Relaxed structures from a DFT study of an adatom of Cl on free-standing monolayer SnS (puckered)

They can include metastable forms and reference structures, such as a clean host or a free molecule. Learned potentials proposed many of the starting structures, and made any amorphous part.

A slab (ClS50Sn50, charge +1), relaxed in HSE06:
101
Lattice="19.8228 0 0 0 22.1929 0 0 0 19" pbc="T T F"
Sn 3.985 4.421 7.147
Sn 11.875 4.421 7.147
Sn 4.016 0 7.155
Sn 11.842 -0.001 7.154
Sn 0.104 0.151 7.16
Sn 15.755 0.15 7.16
Sn 0.004 4.441 7.16
Sn 7.93 4.404 7.165
Sn 15.856 4.44 7.16
Sn 0.003 8.829 7.162
Sn 3.976 8.838 7.165
Sn 7.929 8.841 7.165
Sn 11.883 8.838 7.165
Sn 15.856 8.829 7.162
Sn 0.004 13.24 7.178
Sn 15.852 13.24 7.178
Sn 3.965 13.285 7.194
Sn 7.928 13.323 7.209
Sn 11.891 13.285 7.194
Sn 0.022 17.688 7.155
Sn 7.928 17.745 7.203
Sn 15.833 17.688 7.155
Sn 3.968 17.785 7.227
Sn 11.888 17.784 7.226
Sn 7.929 22.172 7.167
S 1.989 2.68 7.546
S 13.871 2.679 7.546
S 1.983 20.502 7.544
S 13.876 20.501 7.544
S 5.945 2.668 7.562
S 9.915 2.668 7.562
S 17.841 2.703 7.558
S 1.993 7.106 7.554
S 5.958 7.1 7.556
S 9.901 7.1 7.556
S 13.866 7.106 7.554
S 17.841 7.09 7.556
S 1.989 11.531 7.575
S 13.868 11.531 7.575
S 17.84 11.524 7.572
S 5.951 11.581 7.588
S 9.905 11.581 7.588
S 1.965 16.028 7.626
S 5.918 16.029 7.605
S 9.937 16.028 7.605
S 13.891 16.027 7.627
S 17.84 16.004 7.587
S 5.961 20.431 7.581
S 9.897 20.43 7.581
S 17.841 20.599 7.563
S 0.031 0.521 9.668
S 3.961 0.454 9.688
S 7.93 0.478 9.692
S 11.899 0.453 9.688
S 15.827 0.521 9.668
S 0.011 4.888 9.687
S 3.971 4.89 9.672
S 7.93 4.87 9.693
S 11.889 4.89 9.671
S 15.849 4.887 9.687
S 0.002 9.298 9.691
S 3.978 9.315 9.693
S 7.929 9.325 9.692
S 11.879 9.315 9.693
S 15.855 9.297 9.69
S -0.002 13.729 9.709
S 15.857 13.729 9.709
S 3.953 13.775 9.725
S 7.928 13.819 9.736
S 11.903 13.774 9.725
S 7.928 18.212 9.729
S 0.013 18.265 9.732
S 3.936 18.309 9.742
S 11.921 18.308 9.742
S 15.845 18.264 9.731
Sn 17.84 19.621 9.747
Sn 2 2.249 10.085
Sn 5.956 2.21 10.09
Sn 9.904 2.209 10.09
Sn 13.859 2.249 10.085
Sn 17.841 2.228 10.088
Sn 1.993 6.628 10.082
Sn 5.953 6.618 10.083
Sn 9.907 6.618 10.082
Sn 13.866 6.627 10.082
Sn 17.841 6.622 10.084
Sn 1.986 11.028 10.098
Sn 9.907 11.05 10.106
Sn 13.872 11.027 10.098
Sn 17.84 11.018 10.1
Sn 5.95 11.05 10.106
Sn 1.983 15.449 10.141
Sn 13.873 15.448 10.141
Sn 17.839 15.422 10.111
Sn 5.942 15.538 10.125
Sn 9.914 15.537 10.125
Sn 5.971 19.979 10.117
Sn 9.886 19.978 10.117
Sn 2.066 20.175 10.082
Sn 13.791 20.174 10.083
Cl 17.838 20.601 11.853

A slab (ClS50Sn50, net moment 1 μB), relaxed in HSE06:
101
Lattice="19.8228 0 0 0 22.1929 0 0 0 19" pbc="T T F"
Sn 7.933 13.275 6.543
Sn 11.902 13.278 6.549
Sn -0.001 4.282 6.647
Sn 7.95 4.412 6.649
Sn 3.952 8.824 6.595
Sn 7.931 8.785 6.574
Sn 11.945 8.78 6.572
Sn 15.894 8.786 6.592
Sn 19.817 8.799 6.604
Sn 0 13.28 6.588
Sn 3.96 13.265 6.564
Sn 15.87 13.282 6.578
Sn 3.941 17.745 6.599
Sn 7.917 17.76 6.586
Sn 11.894 17.77 6.603
Sn 15.867 17.762 6.646
Sn 3.933 0.081 6.731
Sn 3.943 4.357 6.7
Sn 11.932 4.389 6.658
Sn -0.001 17.77 6.673
Sn 11.898 22.144 6.666
Sn 7.913 22.172 6.659
Sn 15.851 0.069 6.761
S 18.014 2.411 6.818
Sn 15.995 4.213 6.761
S 5.954 11.537 6.933
S 9.918 11.535 6.912
S 13.883 11.551 6.941
S 5.915 16.02 6.93
S 9.899 16.021 6.933
S 9.928 2.678 7.047
S 13.924 7.035 6.969
S 1.991 7.099 7.008
S 5.927 7.056 6.977
S 9.938 7.067 6.972
S 17.848 7.06 7.022
S 1.979 11.535 6.958
S 17.844 11.546 6.966
S 1.966 16.006 6.99
S 13.898 16.032 6.96
S 17.854 16.02 7.008
S 9.898 20.425 7.027
S 5.908 20.472 7.041
S 13.924 2.628 7.089
S 5.953 2.683 7.077
S 13.878 20.432 7.069
S 17.897 20.581 7.127
S 1.853 20.659 7.1
Sn 19.686 0.226 7.198
S 1.941 2.546 7.156
S 0.002 9.329 9.116
S 3.981 9.338 9.108
S 7.939 9.306 9.082
S 11.913 9.31 9.079
S 15.857 9.331 9.102
S 0.005 13.758 9.112
S 3.971 13.752 9.082
S 7.923 13.777 9.057
S 11.89 13.783 9.064
S 15.855 13.768 9.098
S 3.938 18.227 9.112
S 7.906 18.187 9.117
S 11.873 18.173 9.131
S 11.882 0.439 9.191
S 7.938 0.455 9.183
S 15.901 4.824 9.232
S 0.008 4.858 9.172
S 3.948 4.88 9.196
S 7.946 4.923 9.163
S 11.921 4.891 9.167
S 0.007 18.233 9.203
S 15.867 18.221 9.171
S 15.806 0.374 9.31
S 3.989 0.501 9.273
Sn 9.928 11.049 9.431
Sn 1.943 6.621 9.535
Sn 5.949 6.645 9.511
Sn 9.944 6.648 9.512
Sn 13.932 6.598 9.508
Sn 1.985 11.066 9.483
Sn 5.959 11.072 9.459
Sn 13.888 11.065 9.464
Sn 17.841 11.061 9.489
Sn 1.99 15.487 9.503
Sn 5.943 15.505 9.451
Sn 9.907 15.523 9.452
Sn 13.87 15.509 9.478
Sn 17.841 15.487 9.518
Sn 5.934 19.932 9.542
Sn 9.899 19.903 9.541
Sn 5.991 2.21 9.608
Sn 9.919 2.187 9.568
Sn 13.864 2.152 9.632
Sn 17.869 6.579 9.557
Sn 13.859 19.935 9.587
Sn 1.974 19.966 9.606
S 0.031 0.419 9.66
Sn 2.037 2.26 9.724
Sn 17.824 19.947 9.663
Sn 17.731 1.936 10.333
Cl 17.551 0.732 12.457

A slab (ClS50Sn50, net moment 1 μB), relaxed in HSE06:
101
Lattice="19.8228 0 0 0 22.1929 0 0 0 19" pbc="T T F"
Sn 0.024 -0.002 6.858
Sn 15.834 -0.002 6.858
Sn 3.961 4.445 7.026
Sn 7.929 4.447 7.024
Sn 11.896 4.446 7.026
Sn 15.864 4.433 7.001
Sn 19.816 4.433 7.001
Sn 7.93 17.733 7.026
Sn 3.962 17.753 7.027
Sn 11.897 17.753 7.028
Sn 15.865 17.765 6.995
Sn 19.818 17.765 6.996
Sn 3.974 22.173 6.963
Sn 7.929 22.186 6.995
Sn 11.884 22.174 6.963
Sn 0.001 8.88 7.054
Sn 3.965 8.881 7.067
Sn 7.929 8.879 7.079
Sn 11.893 8.881 7.067
Sn 15.858 8.88 7.054
Sn 0.002 13.31 7.058
Sn 3.963 13.32 7.073
Sn 7.93 13.33 7.081
Sn 11.897 13.32 7.073
Sn 15.858 13.31 7.058
S 17.84 20.487 7.054
S 1.992 20.442 7.334
S 13.867 20.443 7.334
S 1.978 2.7 7.37
S 5.945 2.709 7.387
S 9.912 2.71 7.387
S 13.879 2.701 7.371
S 17.84 2.682 7.356
S 1.984 7.142 7.431
S 5.948 7.14 7.445
S 9.911 7.14 7.445
S 13.874 7.143 7.431
S 17.84 7.144 7.423
S 17.841 11.577 7.445
S 1.964 16.039 7.439
S 5.943 16.008 7.435
S 9.917 16.008 7.435
S 13.896 16.039 7.439
S 17.841 16.033 7.41
S 5.953 20.448 7.383
S 9.906 20.448 7.383
S 1.984 11.578 7.455
S 5.944 11.592 7.466
S 9.915 11.592 7.466
S 13.875 11.578 7.455
S 15.894 0.382 9.407
S 19.786 0.381 9.407
S 3.953 0.47 9.486
S 7.929 0.486 9.512
S 11.904 0.47 9.486
S 15.864 4.892 9.527
S 19.816 4.891 9.527
S 7.93 18.243 9.54
S 3.953 18.265 9.538
S 11.906 18.265 9.538
S 15.898 18.326 9.521
S 19.783 18.326 9.522
S 3.953 4.89 9.555
S 7.929 4.896 9.555
S 11.905 4.891 9.555
S -0.001 9.35 9.578
S 3.964 9.352 9.59
S 7.929 9.359 9.6
S 11.895 9.352 9.59
S 15.86 9.35 9.578
S 3.95 13.823 9.593
S 7.93 13.82 9.6
S 11.909 13.823 9.593
S 15.864 13.809 9.575
S 19.818 13.809 9.575
Sn 17.841 20.008 9.701
Sn 17.84 2.121 9.869
Sn 1.941 2.157 9.874
Sn 5.939 2.211 9.902
Sn 9.918 2.211 9.902
Sn 13.916 2.157 9.875
Sn 1.968 6.623 9.944
Sn 13.89 6.624 9.944
Sn 17.84 6.622 9.937
Sn 17.841 15.554 9.942
Sn 1.982 20.049 9.884
Sn 5.945 19.982 9.912
Sn 9.914 19.982 9.912
Sn 13.878 20.05 9.884
Sn 5.939 6.624 9.958
Sn 9.919 6.624 9.958
Sn 1.978 11.083 9.973
Sn 5.943 11.09 9.983
Sn 9.916 11.09 9.982
Sn 13.881 11.084 9.973
Sn 17.841 11.085 9.966
Sn 1.974 15.547 9.96
Sn 13.886 15.547 9.96
Sn 5.944 15.56 9.962
Sn 9.916 15.56 9.962
Cl 17.838 20.212 12.142

A slab (ClS50Sn50, charge -1), relaxed in HSE06:
101
Lattice="19.8228 0 0 0 22.1929 0 0 0 19" pbc="T T F"
Sn 7.929 -0.001 6.731
Sn 15.936 4.303 6.674
Sn 19.745 4.303 6.674
Sn 3.917 4.394 6.715
Sn 7.929 4.439 6.712
Sn 11.942 4.394 6.715
Sn 15.871 8.85 6.67
Sn 19.811 8.85 6.67
Sn 3.95 8.88 6.678
Sn 7.929 8.862 6.681
Sn 11.909 8.88 6.678
Sn 3.962 13.337 6.675
Sn 7.929 13.34 6.67
Sn 11.897 13.337 6.675
Sn 15.862 13.348 6.682
Sn 19.82 13.348 6.682
Sn 0.004 17.814 6.727
Sn 3.965 17.788 6.706
Sn 7.929 17.766 6.699
Sn 11.894 17.788 6.705
Sn 15.854 17.814 6.727
Sn 3.95 22.186 6.738
Sn 11.909 22.185 6.737
Sn 15.899 0.06 6.773
Sn 19.782 0.06 6.773
S 17.841 2.599 6.987
S 1.976 11.607 7.047
S 5.949 11.602 7.044
S 9.91 11.602 7.044
S 13.883 11.607 7.047
S 1.969 2.625 7.117
S 13.89 2.625 7.117
S 5.943 2.709 7.1
S 9.916 2.709 7.1
S 5.936 7.137 7.058
S 9.923 7.137 7.058
S 17.841 7.121 7.062
S 1.986 7.156 7.059
S 13.872 7.156 7.059
S 17.841 11.615 7.052
S 5.949 16.029 7.059
S 9.91 16.029 7.059
S 1.984 16.052 7.07
S 13.874 16.052 7.07
S 17.841 16.069 7.08
S 1.992 20.462 7.12
S 5.957 20.456 7.113
S 9.902 20.456 7.113
S 13.867 20.462 7.12
S 17.841 20.468 7.112
S 7.929 0.499 9.244
S 0.002 4.898 9.197
S 3.945 4.919 9.219
S 7.929 4.947 9.222
S 11.914 4.919 9.219
S 15.857 4.898 9.197
S 3.967 9.389 9.19
S 7.929 9.37 9.189
S 11.892 9.389 9.19
S 15.863 9.378 9.182
S 19.819 9.378 9.182
S 0 13.828 9.198
S 3.963 13.811 9.191
S 7.929 13.809 9.187
S 11.896 13.811 9.191
S 15.859 13.828 9.198
S 0.014 18.247 9.248
S 3.987 18.219 9.226
S 7.929 18.213 9.223
S 11.872 18.219 9.225
S 15.845 18.247 9.248
S 0.03 0.373 9.311
S 15.829 0.373 9.312
S 3.978 0.48 9.258
S 11.881 0.48 9.258
Sn 1.954 2.18 9.643
Sn 5.942 2.227 9.619
Sn 9.917 2.227 9.619
Sn 13.905 2.18 9.643
Sn 1.932 6.635 9.577
Sn 13.927 6.635 9.577
Sn 17.841 6.589 9.586
Sn 5.923 6.665 9.577
Sn 9.936 6.665 9.577
Sn 1.973 11.11 9.563
Sn 5.947 11.117 9.561
Sn 9.912 11.116 9.561
Sn 13.886 11.11 9.563
Sn 17.841 11.104 9.566
Sn 5.945 15.546 9.576
Sn 9.914 15.546 9.576
Sn 1.984 15.56 9.584
Sn 13.875 15.56 9.584
Sn 17.841 15.567 9.59
Sn 1.986 19.982 9.64
Sn 5.95 19.95 9.623
Sn 9.909 19.95 9.623
Sn 13.872 19.982 9.64
Sn 17.841 20.015 9.653
Sn 17.841 1.925 10.166
Cl 17.841 0.663 12.33

A slab (ClS50Sn50, charge +1), relaxed in r2SCAN+rVV10:
101
Lattice="19.7938 0 0 0 21.7673 0 0 0 19" pbc="T T F"
Sn 4.016 0.016 7.149
Sn 11.819 0.016 7.149
Sn 0.121 0.161 7.085
Sn 15.715 0.16 7.086
Sn 7.918 0.003 7.185
Sn 3.976 4.37 7.195
Sn 7.918 4.363 7.208
Sn 11.859 4.37 7.196
Sn 15.838 4.387 7.186
Sn 19.791 4.387 7.186
Sn 0.004 8.695 7.227
Sn 3.966 8.703 7.242
Sn 11.87 8.702 7.242
Sn 15.832 8.695 7.227
Sn 0.005 13.017 7.236
Sn 15.83 13.017 7.236
Sn 0.02 17.391 7.167
Sn 3.964 17.449 7.24
Sn 7.918 17.407 7.227
Sn 11.871 17.449 7.24
Sn 15.816 17.391 7.166
Sn 7.918 8.698 7.254
Sn 3.961 13.056 7.261
Sn 7.918 13.088 7.277
Sn 11.874 13.055 7.261
S 17.815 20.199 7.454
S 1.977 2.624 7.61
S 5.939 2.626 7.637
S 9.896 2.626 7.637
S 13.859 2.623 7.61
S 17.814 2.635 7.602
S 17.815 15.702 7.65
S 5.953 20.03 7.639
S 9.883 20.03 7.64
S 1.991 20.091 7.573
S 13.844 20.091 7.573
S 1.988 6.969 7.663
S 5.943 6.96 7.675
S 9.893 6.959 7.676
S 13.847 6.969 7.663
S 17.815 6.957 7.658
S 1.986 11.307 7.69
S 5.94 11.35 7.708
S 9.896 11.349 7.708
S 13.85 11.307 7.69
S 17.814 11.302 7.68
S 1.952 15.719 7.697
S 5.916 15.695 7.691
S 9.92 15.695 7.691
S 13.884 15.719 7.697
S -0.002 0.429 9.614
S 15.837 0.427 9.614
S 3.953 0.446 9.691
S 11.882 0.446 9.691
S 7.917 0.459 9.718
S 0.002 4.771 9.727
S 3.949 4.766 9.736
S 11.887 4.766 9.736
S 15.833 4.772 9.727
S 15.853 17.982 9.731
S 19.775 17.982 9.732
Sn 17.814 19.427 9.736
S 7.917 4.767 9.753
S 0 9.116 9.766
S 3.968 9.13 9.78
S 7.918 9.136 9.791
S 11.868 9.13 9.78
S 15.835 9.116 9.766
S 3.939 13.522 9.798
S 7.918 13.547 9.812
S 11.897 13.522 9.799
S 15.841 13.484 9.77
S 19.789 13.484 9.769
S 3.925 17.939 9.76
S 7.918 17.862 9.758
S 11.91 17.939 9.761
Sn 17.815 2.14 10.131
Sn 1.972 2.186 10.143
Sn 13.863 2.186 10.144
Sn 2.044 19.807 10.132
Sn 13.792 19.806 10.132
Sn 5.947 2.188 10.17
Sn 9.888 2.188 10.17
Sn 1.975 6.505 10.194
Sn 5.932 6.497 10.205
Sn 9.903 6.496 10.205
Sn 13.86 6.505 10.194
Sn 17.815 6.501 10.191
Sn 1.979 10.845 10.222
Sn 13.857 10.844 10.222
Sn 17.815 10.84 10.216
Sn 5.939 10.863 10.235
Sn 9.896 10.863 10.235
Sn 1.977 15.21 10.224
Sn 13.858 15.21 10.224
Sn 17.815 15.191 10.187
Sn 5.935 15.274 10.225
Sn 9.901 15.274 10.226
Sn 5.951 19.615 10.184
Sn 9.884 19.616 10.184
Cl 17.815 20.275 11.915

A slab (ClS50Sn50, charge +1), relaxed in rev-vdW-DF2:
101
Lattice="20.2639 0 0 0 21.2164 0 0 0 19" pbc="T T F"
Sn 0.068 0.093 6.949
Sn 16.141 0.094 6.951
Sn 4.093 0.064 7.137
Sn 12.116 0.064 7.137
Sn 16.211 17.025 7.088
Sn 20.261 17.023 7.086
S 18.236 19.48 7.11
Sn 8.105 0.039 7.186
Sn 4.056 4.312 7.225
Sn 8.106 4.333 7.228
Sn 12.156 4.314 7.227
Sn 16.229 4.337 7.159
Sn 20.246 4.337 7.158
Sn 0 8.567 7.24
Sn 16.212 8.567 7.241
Sn 0.005 12.786 7.238
Sn 16.205 12.785 7.238
Sn 4.053 17.028 7.211
Sn 8.105 17.003 7.235
Sn 12.156 17.029 7.212
Sn 4.033 8.571 7.284
Sn 12.178 8.57 7.285
Sn 4.066 12.784 7.3
Sn 8.105 12.808 7.315
Sn 12.145 12.785 7.301
Sn 8.106 8.532 7.352
S 1.983 2.474 7.517
S 14.229 2.474 7.519
S 18.238 2.53 7.491
S 18.236 15.245 7.529
S 2.053 19.511 7.479
S 14.156 19.512 7.481
S 6.09 2.539 7.596
S 10.123 2.539 7.597
S 2.035 6.762 7.629
S 14.176 6.762 7.63
S 18.238 6.761 7.6
S 18.237 10.989 7.627
S 1.999 15.251 7.625
S 14.21 15.253 7.628
S 6.081 19.469 7.584
S 10.129 19.469 7.585
S 6.046 6.718 7.664
S 10.166 6.718 7.665
S 2.04 10.988 7.66
S 6.096 10.98 7.706
S 10.116 10.981 7.706
S 14.17 10.988 7.661
S 6.071 15.221 7.654
S 10.139 15.221 7.655
S 16.401 0.166 9.536
S 20.074 0.165 9.534
S 16.357 17.572 9.643
S 20.118 17.57 9.64
Sn 18.238 19.36 9.644
S 4.053 0.413 9.718
S 12.158 0.413 9.719
S 16.229 4.61 9.741
S 20.247 4.61 9.74
S 8.106 0.373 9.755
S 3.954 4.516 9.822
S 12.258 4.516 9.824
S 8.106 4.628 9.823
S 16.218 8.862 9.818
S 20.258 8.862 9.817
S 16.229 13.141 9.804
S 20.244 13.141 9.804
S 4.007 17.4 9.769
S 8.104 17.366 9.803
S 12.202 17.4 9.771
S 8.106 8.79 9.936
S 4.045 8.867 9.866
S 12.166 8.866 9.867
S 4.027 13.139 9.876
S 8.105 13.149 9.887
S 12.183 13.139 9.877
Sn 18.238 2.108 10.054
Sn 2.112 2.259 10.072
Sn 14.098 2.26 10.073
Sn 18.237 14.986 10.129
Sn 1.99 19.26 10.081
Sn 14.216 19.262 10.082
Sn 6.107 2.168 10.162
Sn 10.104 2.168 10.163
Sn 1.967 6.412 10.192
Sn 6.064 6.39 10.218
Sn 10.147 6.39 10.22
Sn 14.245 6.412 10.193
Sn 18.238 6.412 10.171
Sn 2.008 10.664 10.232
Sn 14.204 10.663 10.233
Sn 18.238 10.681 10.202
Sn 2.025 14.914 10.192
Sn 6.08 14.948 10.233
Sn 10.13 14.949 10.233
Sn 14.185 14.914 10.194
Sn 6.062 19.153 10.162
Sn 10.147 19.153 10.163
Sn 6.067 10.64 10.269
Sn 10.144 10.641 10.27
Cl 18.241 19.572 12.05

A slab (ClS98Sn98, charge +1), relaxed in r2SCAN+rVV10:
197
Lattice="27.7113 0 0 0 30.4743 0 0 0 19" pbc="T T F"
Sn 0.128 0.175 7.065
Sn 23.624 0.175 7.065
Sn 4.032 0.033 7.155
Sn 7.948 0.006 7.211
Sn 15.804 0.006 7.212
Sn 19.721 0.032 7.155
Sn -0.002 4.399 7.19
Sn 3.985 4.374 7.213
Sn 7.94 4.366 7.226
Sn 11.877 4.362 7.23
Sn 15.813 4.365 7.228
Sn 19.766 4.374 7.214
Sn 23.753 4.399 7.191
Sn 0.003 8.706 7.231
Sn 3.963 8.703 7.24
Sn 19.789 8.703 7.241
Sn 23.748 8.706 7.231
Sn 0.002 13.036 7.243
Sn 23.751 13.036 7.243
Sn 0.002 17.377 7.243
Sn 23.75 17.378 7.243
Sn 0.001 21.733 7.232
Sn 23.752 21.733 7.232
Sn 0.015 26.132 7.16
Sn 7.922 26.117 7.233
Sn 11.876 26.11 7.241
Sn 15.83 26.118 7.234
Sn 23.738 26.132 7.161
Sn 3.969 26.171 7.235
Sn 19.784 26.171 7.236
Sn 11.876 30.471 7.223
Sn 7.917 8.695 7.253
Sn 11.876 8.699 7.255
Sn 15.835 8.695 7.254
Sn 3.963 13.039 7.253
Sn 7.921 13.043 7.263
Sn 11.877 13.041 7.27
Sn 15.832 13.044 7.264
Sn 19.789 13.04 7.253
Sn 3.962 17.387 7.255
Sn 7.919 17.405 7.269
Sn 11.877 17.416 7.274
Sn 15.835 17.405 7.27
Sn 19.791 17.388 7.256
Sn 3.951 21.763 7.255
Sn 7.911 21.778 7.267
Sn 11.876 21.77 7.265
Sn 15.841 21.779 7.267
Sn 19.802 21.764 7.256
S 25.731 28.925 7.408
S 1.97 2.62 7.61
S 5.95 2.628 7.645
S 17.802 2.627 7.647
S 21.781 2.62 7.611
S 25.731 2.639 7.589
S 25.732 24.437 7.633
S 5.959 28.748 7.642
S 17.793 28.747 7.643
S 2.001 28.814 7.562
S 21.751 28.813 7.563
S 9.905 2.62 7.66
S 13.848 2.62 7.661
S 5.931 6.947 7.671
S 17.821 6.947 7.672
S 1.981 6.96 7.658
S 9.895 6.959 7.684
S 13.858 6.959 7.684
S 21.771 6.96 7.658
S 25.731 6.957 7.652
S 1.982 11.299 7.677
S 5.943 11.304 7.688
S 9.898 11.301 7.694
S 13.855 11.301 7.695
S 17.81 11.305 7.689
S 21.77 11.3 7.677
S 25.732 11.299 7.673
S 25.732 15.649 7.678
S 1.983 15.651 7.683
S 5.942 15.661 7.693
S 9.898 15.677 7.699
S 13.855 15.678 7.7
S 17.811 15.661 7.694
S 21.77 15.652 7.684
S 1.975 20.02 7.682
S 5.916 20.048 7.697
S 9.884 20.043 7.699
S 13.869 20.043 7.7
S 17.837 20.049 7.698
S 21.778 20.021 7.683
S 25.732 20.014 7.671
S 5.911 24.409 7.678
S 9.892 24.378 7.685
S 13.86 24.379 7.685
S 17.841 24.409 7.678
S 1.943 24.452 7.683
S 21.809 24.452 7.684
S 9.902 28.731 7.66
S 13.85 28.731 7.66
S 23.777 0.405 9.597
S 27.685 0.405 9.596
S 15.828 0.449 9.745
S 3.958 0.457 9.696
S 7.924 0.45 9.743
S 19.794 0.456 9.697
S 23.755 4.771 9.73
S 27.708 4.771 9.729
S 23.789 26.735 9.72
S 27.676 26.734 9.72
Sn 25.733 28.222 9.719
S 11.876 0.436 9.755
S 3.939 4.756 9.75
S 7.913 4.777 9.765
S 11.876 4.784 9.768
S 15.839 4.777 9.767
S 19.813 4.756 9.752
S -0.002 9.118 9.766
S 3.957 9.122 9.775
S 7.91 9.116 9.788
S 11.876 9.122 9.791
S 15.843 9.117 9.789
S 19.796 9.122 9.776
S 23.754 9.118 9.766
S 0 13.471 9.776
S 3.959 13.474 9.786
S 7.921 13.482 9.795
S 11.876 13.485 9.801
S 15.832 13.483 9.797
S 19.794 13.475 9.787
S 23.753 13.471 9.777
S 3.953 17.838 9.788
S 19.8 17.839 9.788
S 23.756 17.83 9.775
S 27.708 17.829 9.775
S 7.906 17.857 9.8
S 11.876 17.866 9.805
S 15.847 17.858 9.801
S 3.923 22.244 9.789
S 7.892 22.234 9.798
S 11.876 22.213 9.797
S 15.861 22.234 9.798
S 19.83 22.246 9.79
S 23.765 22.214 9.762
S 27.699 22.214 9.762
S 7.911 26.57 9.764
S 11.876 26.564 9.771
S 15.84 26.57 9.765
S 3.924 26.651 9.756
S 19.829 26.651 9.757
Sn 25.731 2.148 10.113
Sn 1.969 2.182 10.136
Sn 21.783 2.181 10.137
Sn 2.044 28.518 10.12
Sn 21.707 28.519 10.121
Sn 5.964 2.196 10.175
Sn 9.908 2.18 10.192
Sn 13.844 2.18 10.193
Sn 17.788 2.195 10.177
Sn 1.972 6.514 10.187
Sn 5.929 6.506 10.201
Sn 9.897 6.517 10.215
Sn 13.855 6.518 10.216
Sn 17.822 6.506 10.202
Sn 21.78 6.514 10.188
Sn 25.731 6.513 10.183
Sn 1.977 10.858 10.209
Sn 5.934 10.86 10.22
Sn 9.893 10.856 10.225
Sn 13.86 10.856 10.226
Sn 17.818 10.86 10.221
Sn 21.775 10.858 10.21
Sn 25.732 10.857 10.206
Sn 1.978 15.205 10.216
Sn 5.937 15.212 10.225
Sn 9.897 15.222 10.23
Sn 13.856 15.222 10.231
Sn 17.816 15.213 10.226
Sn 21.775 15.206 10.217
Sn 25.732 15.203 10.212
Sn 1.973 19.559 10.214
Sn 5.93 19.579 10.227
Sn 9.892 19.596 10.23
Sn 13.861 19.597 10.231
Sn 17.823 19.58 10.228
Sn 21.78 19.56 10.214
Sn 25.732 19.557 10.207
Sn 1.97 23.942 10.206
Sn 21.783 23.943 10.207
Sn 25.732 23.932 10.169
Sn 5.931 23.981 10.209
Sn 9.895 23.953 10.22
Sn 13.857 23.953 10.221
Sn 17.821 23.982 10.21
Sn 5.957 28.327 10.183
Sn 9.9 28.303 10.196
Sn 13.851 28.303 10.196
Sn 17.795 28.326 10.184
Cl 25.732 28.99 11.935

A slab (ClS50Sn50, net moment 1 μB), relaxed in rev-vdW-DF2:
101
Lattice="20.2639 0 0 0 21.2164 0 0 0 19" pbc="T T F"
Sn 0.003 4.28 6.834
Sn 16.208 4.28 6.834
S 18.238 2.506 6.933
Sn 4.048 0.048 7.005
Sn 8.106 0.037 7.021
Sn 12.163 0.048 7.006
Sn 16.221 0.056 6.954
Sn 20.254 0.056 6.954
Sn 4.053 4.283 6.967
Sn 8.106 4.292 7.002
Sn 12.158 4.283 6.967
Sn 4.049 8.544 7.029
Sn 8.106 8.546 7.03
Sn 12.163 8.544 7.03
Sn 16.219 8.54 6.981
Sn 20.256 8.54 6.981
Sn 0.001 12.789 7.036
Sn 16.21 12.789 7.036
Sn 0.002 17.024 7.029
Sn 16.209 17.024 7.029
Sn 4.05 12.791 7.058
Sn 8.106 12.786 7.093
Sn 12.161 12.791 7.059
Sn 4.054 17.029 7.062
Sn 8.106 17.036 7.069
Sn 12.157 17.03 7.062
S 2.027 2.489 7.323
S 14.184 2.489 7.323
S 2.019 6.74 7.345
S 14.192 6.74 7.346
S 18.238 6.736 7.33
S 6.078 2.496 7.375
S 10.133 2.496 7.375
S 6.079 6.748 7.384
S 10.132 6.747 7.385
S 2.031 10.99 7.41
S 6.078 10.98 7.435
S 10.134 10.98 7.435
S 14.18 10.99 7.41
S 18.238 10.99 7.394
S 2.034 15.225 7.426
S 14.177 15.225 7.426
S 18.238 15.227 7.41
S 2.016 19.476 7.391
S 6.079 19.462 7.416
S 10.131 19.462 7.417
S 14.195 19.476 7.391
S 18.238 19.469 7.36
S 6.08 15.23 7.45
S 10.132 15.23 7.45
S 16.285 4.51 9.434
S 20.191 4.51 9.433
S 16.272 0.448 9.527
S 20.203 0.448 9.526
S 4.034 4.615 9.538
S 12.178 4.615 9.538
S 4.035 0.391 9.568
S 8.105 0.387 9.585
S 12.176 0.391 9.568
S 8.106 4.615 9.569
S 4.024 8.823 9.608
S 8.106 8.843 9.609
S 12.187 8.822 9.608
S 16.22 8.84 9.554
S 20.255 8.84 9.554
S 4.049 13.101 9.631
S 12.162 13.101 9.631
S 16.216 13.103 9.605
S 20.26 13.103 9.605
S 4.035 17.374 9.631
S 8.105 17.366 9.637
S 12.176 17.374 9.631
S 16.216 17.364 9.592
S 20.259 17.364 9.592
Sn 18.238 2.251 9.685
S 8.106 13.096 9.664
Sn 1.995 2.211 9.915
Sn 6.067 2.175 9.947
Sn 10.144 2.175 9.947
Sn 14.216 2.211 9.915
Sn 18.238 6.341 9.902
Sn 1.993 6.373 9.898
Sn 6.074 6.405 9.948
Sn 10.137 6.405 9.949
Sn 14.219 6.373 9.898
Sn 18.238 19.187 9.948
Sn 2.002 10.636 9.974
Sn 6.064 10.628 9.995
Sn 10.148 10.628 9.995
Sn 14.209 10.636 9.974
Sn 18.238 10.633 9.959
Sn 2.017 14.899 9.994
Sn 6.074 14.897 10.015
Sn 10.137 14.897 10.015
Sn 14.194 14.899 9.994
Sn 18.238 14.909 9.98
Sn 2.016 19.165 9.962
Sn 6.075 19.169 9.989
Sn 10.136 19.169 9.989
Sn 14.195 19.165 9.962
Cl 18.238 2.399 12.166
